Relaxed surfaces of BaO3 (P-421m)

Miller indices refer to the conventional cell with roughly a = 5.5 Å, c = 3.7 Å. A slab's termination, or an adsorbate's site, needn't be the most stable one. Unless it was free, the lattice is the bulk crystal's, which may come from another functional.

A (201) slab (10 Ba and 30 O atoms), relaxed in r2SCAN+rVV10 with the first 14 atoms held:
40
Lattice="5.5952 0 0 0 9.1933 0 0 0 26.8143" pbc="T T F"
O 0 3.341 12.255
O 3.652 6.644 12.34
O 4.741 2.189 12.448
Ba 2.798 4.085 12.826
Ba 0 8.682 12.826
O 1.943 1.385 13.204
O 0.854 6.123 13.312
O 2.798 0.233 13.397
O 0 6.235 14.475
O 3.652 0.345 14.559
O 4.741 5.083 14.668
Ba 0 2.383 15.046
Ba 2.798 6.979 15.046
O 1.943 4.279 15.423
O 5.035 0.463 7.775
O 3.806 0.787 8.18
O 4.945 5.735 8.217
Ba 5.356 3.327 8.25
Ba 3.124 7.165 8.264
O 1.93 4.736 8.798
O 2.743 3.575 8.989
O 0.295 9.1 9.32
O 4.866 8.688 10.106
O 3.605 3.664 10.169
Ba 2.703 1.212 10.596
Ba 0.084 5.832 10.6
O 2.061 7.723 10.885
O 0.82 3.215 11.074
O 2.851 6.538 11.146
O 2.77 3.113 15.597
O 0.853 9.069 15.574
O 3.653 3.189 16.719
O 5.571 9.148 16.731
O 4.731 8.028 16.871
Ba 2.747 0.714 17.33
Ba 5.565 5.297 17.385
O 2.754 6.091 17.643
O 1.995 7.239 17.616
O 0.782 2.724 17.656
O 5.495 2.799 18.663

A (201) slab (10 Ba and 30 O atoms), relaxed in r2SCAN+rVV10 with the first 14 atoms held:
40
Lattice="5.5952 0 0 0 9.1933 0 0 0 26.8143" pbc="T T F"
O 0 3.341 12.255
O 3.652 6.644 12.34
O 4.741 2.189 12.448
Ba 2.798 4.085 12.826
Ba 0 8.682 12.826
O 1.943 1.385 13.204
O 0.854 6.123 13.312
O 2.798 0.233 13.397
O 0 6.235 14.475
O 3.652 0.345 14.559
O 4.741 5.083 14.668
Ba 0 2.383 15.046
Ba 2.798 6.979 15.046
O 1.943 4.279 15.423
O 5.026 0.461 7.769
O 3.799 0.783 8.182
O 4.949 5.73 8.218
Ba 5.358 3.321 8.255
Ba 3.131 7.165 8.266
O 1.933 4.732 8.796
O 2.743 3.571 8.989
O 0.293 9.093 9.311
O 4.868 8.689 10.104
O 3.604 3.661 10.168
Ba 2.704 1.21 10.603
Ba 0.085 5.831 10.604
O 2.063 7.721 10.881
O 0.819 3.215 11.071
O 2.854 6.536 11.145
O 2.773 3.113 15.58
O 0.863 9.066 15.566
O 3.654 3.181 16.706
O 5.579 9.143 16.723
O 4.732 8.023 16.856
Ba 2.763 0.708 17.327
Ba 5.564 5.302 17.378
O 1.983 7.22 17.614
O 0.815 2.71 17.662
O 2.766 6.087 17.662
O 5.47 2.732 18.617

A (101) slab (8 Ba and 24 O atoms), relaxed in r2SCAN+rVV10 with the first 14 atoms held:
32
Lattice="5.5952 0 0 0 6.679 0 0 0 27.2774" pbc="T T F"
Ba 0 3.983 11.347
O 4.741 6.656 11.889
O 0 1.127 12.089
O 2.798 4.496 12.133
O 1.943 5.646 12.333
Ba 2.798 1.64 12.875
O 3.652 4.215 13.267
O 0.854 3.4 14.011
Ba 0 5.975 14.403
O 4.741 1.969 14.944
O 0 3.119 15.144
O 2.798 6.488 15.189
O 1.943 0.959 15.389
Ba 2.798 3.632 15.93
O 0.792 6.398 7.958
Ba 5.584 2.17 8.392
O 4.845 4.772 8.84
O 2.815 2.457 9.014
O 0.016 5.98 9.106
O 1.967 3.582 9.289
Ba 2.764 6.177 9.736
O 3.656 2.107 10.153
O 0.849 1.434 10.95
O 3.646 6.181 16.327
O 0.858 5.508 17.124
Ba 5.562 1.438 17.542
O 4.765 4.033 17.988
O 2.814 1.635 18.171
O 0.017 5.158 18.263
O 2.047 2.843 18.437
Ba 2.786 5.445 18.886
O 3.589 1.217 19.32

A (201) slab (10 Ba and 30 O atoms), relaxed in r2SCAN+rVV10:
40
Lattice="5.5952 0 0 0 9.1933 0 0 0 25.8214" pbc="T T F"
O 5.087 8.668 8.029
O 0.61 0.194 8.052
O 3.401 3.899 8.204
Ba 5.312 5.305 8.3
Ba 2.953 1.524 8.388
O 2.879 6.847 8.73
O 1.725 7.503 8.693
O 0.829 3.13 9.101
O 3.51 6.768 9.99
O 5.574 3.268 10.247
O 4.688 2.138 10.43
Ba 2.739 4.087 10.721
Ba 0.034 8.691 10.65
O 1.977 1.37 11.029
O 0.791 6.099 11.09
O 2.824 0.223 11.221
O 5.545 6.229 12.265
O 3.652 0.307 12.413
O 4.656 5.108 12.449
Ba 5.543 2.35 12.945
Ba 2.746 7.012 12.877
O 1.858 4.254 13.372
O 0.855 9.055 13.408
O 2.748 3.133 13.557
O 0.027 9.139 14.601
O 3.588 3.263 14.732
O 4.775 7.992 14.792
Ba 5.537 5.275 15.1
Ba 2.832 0.671 15.171
O 1.891 7.224 15.392
O 2.776 6.094 15.574
O 0.712 2.594 15.831
O 3.627 6.232 16.721
O 4.523 1.859 17.129
O 0.081 2.515 17.092
Ba 0.155 7.838 17.433
Ba 2.514 4.057 17.521
O 0.604 5.463 17.617
O 2.289 0.694 17.792
O 3.408 9.168 17.769

A (211) slab (20 Ba and 60 O atoms), relaxed in r2SCAN+rVV10 with the first 28 atoms held:
80
Lattice="8.713 0 0 -4.1326 12.7027 0 0 0 26.1168" pbc="T T F"
O 6.62 1.17 11.361
O 4.554 7.522 11.361
O 8.05 1.34 11.496
O 3.716 1.378 11.526
O 1.65 7.729 11.526
O 5.984 7.691 11.496
Ba 3.054 5.182 12.027
Ba 0.987 11.534 12.027
O 1.628 2.97 12.794
O -0.438 9.321 12.794
O 4.049 1.191 12.921
O 1.983 7.542 12.921
Ba 1.527 0.127 13.058
O 5.576 5.287 13.094
Ba -0.54 6.478 13.058
O 3.51 11.638 13.094
O -0.566 3.761 13.424
O -2.633 10.113 13.424
O 0.864 3.931 13.559
O 5.243 3.969 13.589
O -1.202 10.283 13.559
O 3.177 10.32 13.589
Ba 6.647 1.422 14.09
Ba 4.58 7.774 14.09
O 3.155 5.561 14.857
O 1.089 11.913 14.857
O 5.576 3.782 14.985
O 3.51 10.133 14.985
Ba 4.654 12.414 8.103
O 7.852 1.846 8.586
O 5.05 3.917 8.654
O 3.022 10.446 8.687
Ba 5.344 1.282 8.948
Ba 3.515 7.702 8.871
O 5.517 9.124 8.89
O 2.567 0.414 8.989
O 0.74 6.761 9.15
O 3.061 4.964 9.311
O 0.904 11.345 9.308
O 4.473 4.964 9.357
O 0.277 5.518 9.377
O -1.751 11.744 9.366
O 2.318 11.388 9.5
Ba -0.867 8.943 9.659
Ba 1.341 2.638 9.864
O 0.457 5.08 10.744
O 0.112 0.338 10.811
O -1.975 6.724 10.766
O -1.614 11.484 10.766
Ba 6.629 3.957 10.898
O 4.067 2.67 11.004
O 2.019 8.98 11.005
Ba 4.603 10.214 11.042
Ba 0.982 9.115 15.069
O 0.441 1.45 15.207
Ba 3.092 2.581 15.189
O -1.652 7.712 15.222
O -1.111 12.605 15.361
O 0.966 6.376 15.521
O 0.062 0.105 15.623
O 4.384 0.122 15.593
O 2.393 6.558 15.588
O -1.984 6.389 15.692
Ba -0.365 3.929 16.187
Ba -2.47 10.364 16.244
O 6.702 1.795 16.86
O 4.533 8.163 16.91
O -3.799 12.543 16.989
O 2.138 3.907 17.122
O -1.633 6.163 17.095
O 0.005 10.58 17.102
Ba 4.411 5.393 17.163
Ba 2.399 11.753 17.164
O -0.359 9.279 17.509
O 4.715 2.755 17.56
O 2.435 9.019 17.567
O 6.077 2.728 17.696
O 3.845 9.012 17.783
O 1.722 4.888 18.026
Ba 0.601 7.111 18.137

A (001) slab (6 Ba and 18 O atoms), relaxed in r2SCAN+rVV10:
24
Lattice="5.5952 0 0 0 5.5952 0 0 0 26.5631" pbc="T T F"
O 1.952 0.846 8.143
O 3.643 4.75 8.143
O 2.798 0 8.965
Ba 0 0 9.59
Ba 2.798 2.798 9.59
O 0 2.798 10.439
O 4.741 1.944 11.238
O 0.854 3.651 11.238
O 1.939 0.859 11.629
O 3.656 4.737 11.629
O 2.798 0 12.422
Ba 0 0 13.282
Ba 2.798 2.798 13.282
O 0 2.798 14.141
O 4.737 1.939 14.934
O 0.859 3.656 14.934
O 1.944 0.854 15.325
O 3.651 4.741 15.325
O 2.798 0 16.124
Ba 0 0 16.973
Ba 2.798 2.798 16.973
O 0 2.798 17.598
O 4.75 1.952 18.42
O 0.846 3.643 18.42
